Relaxed crystal structures

Zn2Ga (I4/mmm), relaxed in r2SCAN+rVV10:
{"group": "I4/mmm", "cell": {"a": 3.572, "c": 7.379}, "sites": [["Zn", "4e", 0, 0, 0.3341], ["Ga", "2a", 0, 0, 0]]}

ZrAu2 (I4/mmm), relaxed in r2SCAN+rVV10:
{"group": "I4/mmm", "cell": {"a": 3.554, "c": 8.794}, "sites": [["Zr", "2a", 0, 0, 0], ["Au", "4e", 0, 0, 0.3315]]}

Ti2Cu (I4/mmm), relaxed in r2SCAN+rVV10:
{"group": "I4/mmm", "cell": {"a": 2.914, "c": 10.645}, "sites": [["Ti", "4e", 0, 0, 0.3389], ["Cu", "2a", 0, 0, 0]]}

Tb2Mg (I4/mmm), relaxed in r2SCAN+rVV10:
{"group": "I4/mmm", "cell": {"a": 3.661, "c": 12.911}, "sites": [["Tb", "4e", 0, 0, 0.3408], ["Mg", "2a", 0, 0, 0]]}

U2Mo (I4/mmm), relaxed in r2SCAN+rVV10:
{"group": "I4/mmm", "cell": {"a": 3.38, "c": 9.823}, "sites": [["U", "4e", 0, 0, 0.323], ["Mo", "2a", 0, 0, 0]]}
